Relaxed structures: Mg(0001) on HfC(110) (rock salt structure)

The metal film is strained to fit the substrate, and the learned potential PET-MAD placed it. DFT then relaxed the substrate's upper half and the film's two nearest planes, with the rest of the film rigid.

The strained film alone (40 Mg atoms), relaxed in r2SCAN+rVV10:
40
Lattice="3.2741 4.6302 0 -13.0963 9.2605 0 0 0 27.8063" pbc="T T F"
Mg -1.618 2.322 13.825
Mg 1.565 2.284 13.819
Mg -4.379 7.784 13.802
Mg -5.501 10.718 13.803
Mg -3.024 5.006 14.583
Mg -10.124 8.864 14.594
Mg -1.38 7.301 14.652
Mg -8.5 11.179 14.672
Mg 0.111 4.529 15.202
Mg 3.124 4.706 15.228
Mg -6.143 5.487 15.156
Mg -7.01 8.375 15.171
Mg -1.822 2.42 16.979
Mg -4.202 7.583 16.988
Mg -5.621 10.91 16.992
Mg -11.269 11.423 16.978
Mg -4.487 4.219 17.302
Mg -1.64 5.679 17.323
Mg -11.47 8.169 17.327
Mg -8.645 9.628 17.324
Mg 0.008 2.299 19.733
Mg -2.612 4.151 19.733
Mg 0.335 5.54 19.733
Mg -5.231 6.003 19.733
Mg -2.284 7.392 19.733
Mg -7.85 7.855 19.733
Mg -4.903 9.244 19.733
Mg -10.469 9.707 19.733
Mg -7.523 11.096 19.733
Mg -10.142 12.948 19.733
Mg -0.756 3.996 22.295
Mg 2.19 5.386 22.295
Mg -3.375 5.849 22.295
Mg -0.429 7.238 22.295
Mg -5.995 7.701 22.295
Mg -3.048 9.09 22.295
Mg -8.614 9.553 22.295
Mg -5.667 10.942 22.295
Mg -11.233 11.405 22.295
Mg -8.287 12.794 22.295

The substrate's slab alone (30 C and 30 Hf atoms), relaxed in r2SCAN+rVV10:
60
Lattice="3.2741 4.6302 0 -13.0963 9.2605 0 0 0 27.8063" pbc="T T F"
C -3.274 2.315 5.5
C 0 2.315 5.5
C -9.822 6.945 5.5
C -6.548 6.945 5.5
C -3.274 6.945 5.5
C -9.822 11.575 5.5
Hf 0 0.001 5.58
Hf -6.548 4.631 5.58
Hf -3.274 4.631 5.58
Hf 0 4.631 5.58
Hf -9.822 9.261 5.58
Hf -6.548 9.261 5.58
C -4.911 4.631 7.022
C -1.637 4.631 7.022
C 1.637 4.631 7.022
C -11.46 9.261 7.022
C -8.186 9.261 7.022
C -4.911 9.261 7.022
Hf -1.637 2.316 7.056
Hf 1.637 2.316 7.056
Hf -8.185 6.946 7.056
Hf -4.911 6.946 7.056
Hf -1.637 6.946 7.056
Hf -8.185 11.576 7.056
Hf 0 0 8.716
C -3.274 2.315 8.716
C 0 2.315 8.716
Hf -6.548 4.63 8.716
Hf -3.274 4.63 8.716
Hf 0 4.63 8.716
C -9.822 6.945 8.716
C -6.548 6.945 8.716
C -3.274 6.945 8.716
Hf -9.822 9.261 8.716
Hf -6.548 9.261 8.716
C -9.822 11.576 8.716
Hf -1.637 2.316 10.376
Hf 1.637 2.316 10.376
C -4.911 4.631 10.41
C -1.637 4.631 10.41
C 1.637 4.631 10.41
Hf -8.186 6.946 10.376
Hf -4.911 6.946 10.376
Hf -1.637 6.946 10.376
C -11.459 9.262 10.41
C -8.185 9.262 10.41
C -4.911 9.262 10.41
Hf -8.186 11.576 10.376
Hf 0 0.001 11.851
C -3.274 2.315 11.931
C 0 2.315 11.931
Hf -6.548 4.631 11.851
Hf -3.274 4.631 11.851
Hf 0 4.631 11.851
C -9.822 6.945 11.931
C -6.548 6.945 11.931
C -3.274 6.945 11.931
Hf -9.822 9.262 11.851
Hf -6.548 9.262 11.851
C -9.822 11.575 11.931

The strained film alone (40 Mg atoms), relaxed in r2SCAN+rVV10:
40
Lattice="3.2741 4.6302 0 -13.0963 9.2605 0 0 0 27.8063" pbc="T T F"
Mg 1.541 2.256 14.114
Mg -1.078 4.108 14.114
Mg 1.869 5.497 14.114
Mg -3.697 5.96 14.114
Mg -0.751 7.349 14.114
Mg -6.317 7.812 14.114
Mg -3.37 9.201 14.114
Mg -8.936 9.664 14.114
Mg -5.989 11.053 14.114
Mg -8.608 12.905 14.114
Mg 0.462 0.729 16.695
Mg -2.158 2.581 16.695
Mg 0.789 3.97 16.695
Mg -4.777 4.433 16.695
Mg -1.83 5.822 16.695
Mg -7.396 6.285 16.695
Mg -4.449 7.674 16.695
Mg -10.015 8.137 16.695
Mg -7.069 9.526 16.695
Mg -9.688 11.378 16.695
Mg 1.544 2.26 19.274
Mg -1.075 4.112 19.274
Mg 1.871 5.501 19.274
Mg -3.695 5.964 19.274
Mg -0.748 7.353 19.274
Mg -6.314 7.816 19.274
Mg -3.367 9.205 19.274
Mg -8.933 9.668 19.274
Mg -5.986 11.057 19.274
Mg -8.606 12.909 19.274
Mg 0.453 0.716 21.837
Mg -2.167 2.568 21.837
Mg 0.78 3.957 21.837
Mg -4.786 4.42 21.837
Mg -1.839 5.809 21.837
Mg -7.405 6.272 21.837
Mg -4.458 7.661 21.837
Mg -10.024 8.124 21.837
Mg -7.078 9.514 21.837
Mg -9.697 11.366 21.837
